Relaxed structures: Fm-3m InTe(110) on P42/nmc ZrO2(100)

2 cells of InTe(110) on 3 of ZrO2(100), with [001] along [011]; the film is strained by +2.8% and +0.5% in the plane and −1.3% along its normal. The learned potential PET-MAD placed the film on the substrate, for up to three pairs of terminations. DFT then relaxed up to 6 Å on each side of the interface, with the rest of the substrate held and the rest of the film rigid, and the same atoms of each slab alone.

The interface (12 In, 66 O, 12 Te and 33 Zr atoms), relaxed in r2SCAN+rVV10:
123
Lattice="3.5958 5.2012 0 -7.1917 5.2012 0 0 0 44.8" pbc="T T F"
O -1.799 3.429 6.63
O 1.797 3.429 6.63
O -5.395 6.178 6.575
O -1.799 6.178 6.575
O 1.797 6.178 6.575
O -1.799 8.63 6.63
Zr 0 2.107 6.914
Zr -3.596 7.309 6.914
Zr 0 7.309 6.914
Zr -5.393 4.759 8.18
Zr -1.797 4.759 8.18
Zr 1.799 4.759 8.18
O 0.001 0.749 8.434
O -3.594 5.95 8.434
O 0.001 5.95 8.434
O -3.597 3.389 8.467
O -0.001 3.389 8.467
O -3.597 8.59 8.467
O -5.396 4.185 10.243
O -1.8 4.185 10.243
O 1.796 4.185 10.243
O -1.797 1.598 10.398
Zr 0.003 2.546 10.401
O -5.393 6.799 10.398
O -1.797 6.799 10.398
Zr -3.593 7.747 10.401
Zr 0.003 7.747 10.401
O 0 1.041 12.085
O -3.596 3.642 12.085
O 0 3.642 12.085
Zr -5.394 5.201 12.085
Zr -1.798 5.201 12.085
Zr 1.798 5.201 12.085
O -3.596 6.242 12.085
O 0 6.242 12.085
O -3.596 8.843 12.085
O -1.798 1.56 13.883
Zr -3.596 2.601 13.883
Zr 0 2.601 13.883
O -5.394 4.16 13.883
O -1.798 4.16 13.883
O 1.798 4.16 13.883
O -5.394 6.761 13.883
O -1.798 6.761 13.883
Zr -3.596 7.802 13.883
O 0 1.041 15.681
O -3.596 3.642 15.681
O 0 3.642 15.681
Zr -5.394 5.201 15.681
Zr -1.798 5.201 15.681
Zr 1.798 5.201 15.681
O -3.596 6.242 15.681
O 0 6.242 15.681
O -3.596 8.843 15.681
O -1.798 1.56 17.479
Zr -3.596 2.601 17.479
Zr 0 2.601 17.479
O -5.394 4.16 17.479
O -1.798 4.16 17.479
O 1.798 4.16 17.479
O -5.394 6.761 17.479
O -1.798 6.761 17.479
Zr -3.596 7.802 17.479
O 0 1.041 19.277
O -3.596 3.642 19.277
O 0 3.642 19.277
Zr -5.394 5.201 19.277
Zr -1.798 5.201 19.277
Zr 1.798 5.201 19.277
O -3.596 6.242 19.277
O 0 6.242 19.277
O -3.596 8.843 19.277
O -1.799 1.569 21.032
Zr 0 2.546 20.986
O -5.391 6.788 20.97
O -1.801 6.79 21.044
Zr -3.598 7.76 21.009
Zr 0.008 7.775 21.013
O -5.366 4.182 21.107
O -1.849 4.19 21.082
O 1.823 4.168 21.095
O -0.073 3.546 22.814
O 0.062 0.932 22.868
O -3.55 3.522 22.91
O -3.669 6.135 22.93
O -0.012 6.087 22.898
O -3.548 8.747 22.893
Zr 1.805 4.975 23.043
Zr -5.38 4.943 23.058
Zr -1.828 4.962 23.086
Zr -0.013 2.351 24.42
Zr -0.007 7.43 24.505
Zr -3.623 7.573 24.536
O 1.739 3.653 24.571
O -1.843 6.43 24.633
O 1.832 6.413 24.622
O -1.74 8.91 24.718
O -1.702 3.726 24.777
O -5.437 6.375 24.856
In -4.871 4.987 26.596
In -1.965 4.388 27.15
Te -3.741 8.924 27.44
Te -0.038 6.807 27.507
Te -0.062 2.756 29.529
In 1.747 5.361 29.452
In -2.016 7.824 29.544
Te -3.726 5.304 29.79
In -1.893 3.988 31.669
In -5.549 6.731 31.693
Te -0.137 6.676 31.66
Te -3.701 9.266 31.671
Te -0.139 2.796 33.844
Te -3.735 5.397 33.844
In 1.658 5.394 33.762
In -1.938 7.995 33.762
Te -0.138 6.697 35.873
Te -3.734 9.298 35.873
In -1.931 4.101 36.171
In -5.527 6.701 36.171
In 1.658 5.397 38.005
In -1.937 7.998 38.005
Te -0.136 2.796 38.157
Te -3.731 5.396 38.157

The strained slab of Fm-3m InTe(110) alone (12 In and 12 Te atoms), relaxed in r2SCAN+rVV10:
24
Lattice="3.5958 5.2012 0 -7.1917 5.2012 0 0 0 24" pbc="T T F"
In -1.832 3.807 6.69
In -5.427 6.407 6.69
Te -0.035 6.408 6.76
Te -3.631 9.009 6.76
In 1.763 5.107 8.663
In -1.833 7.707 8.663
Te -0.034 2.507 8.92
Te -3.63 5.107 8.92
In -1.833 3.805 11.033
In -5.429 6.406 11.033
Te -0.034 6.407 10.951
Te -3.63 9.007 10.951
In 1.762 5.103 13.034
In -1.834 7.704 13.034
Te -0.035 2.505 13.116
Te -3.631 5.106 13.116
Te -0.034 6.406 15.144
Te -3.63 9.007 15.144
In -1.827 3.81 15.442
In -5.423 6.41 15.442
In 1.762 5.106 17.277
In -1.834 7.707 17.277
Te -0.032 2.505 17.428
Te -3.628 5.105 17.428
